Relaxed surfaces of GeHg2O4 (Fddd)

Miller indices refer to the conventional cell with roughly a = 6.6 Å, b = 11.5 Å, c = 10.6 Å. A slab's termination, or an adsorbate's site, needn't be the most stable one. Unless it was free, the lattice is the bulk crystal's, which may come from another functional.

A (001) slab (4 Ge, 8 Hg and 16 O atoms), relaxed in r2SCAN:
28
Lattice="6.647 0 0 -3.2839 5.7791 0 0 0 24.4753" pbc="T T F"
O 6.245 0.106 7.025
O -1.24 2.783 7.025
Hg -2.463 4.334 7.297
Ge -0.821 1.445 8.055
Hg 2.502 1.445 9.006
O 4.494 1.048 9.18
O 0.511 1.842 9.18
O 2.857 3.935 9.784
O -1.136 4.734 9.784
Hg 0.861 4.334 10.068
Ge -2.463 4.334 10.866
Hg -0.821 1.445 11.637
O 4.541 3.006 11.965
O -2.82 5.662 11.965
O 1.218 3.006 12.511
O 0.503 5.662 12.511
Hg 2.502 1.445 12.838
Ge 0.861 4.334 13.609
Hg -2.463 4.334 14.407
O -0.467 3.935 14.691
O 2.188 4.734 14.691
O 1.171 1.048 15.295
O 3.834 1.842 15.295
Hg -0.821 1.445 15.47
Ge 2.502 1.445 16.421
Hg 0.861 4.334 17.178
O 2.921 0.106 17.451
O 2.084 2.783 17.451
